Relaxed crystal structures

Ti3B2 (P4/mbm), relaxed in r2SCAN:
{"group": "P4/mbm", "cell": {"a": 6.048, "c": 3.235}, "sites": [["Ti", "2a", 0, 0, 0], ["Ti", "4h", 0.1791, 0.6791, 0.5], ["B", "4g", 0.3968, 0.8968, 0]]}
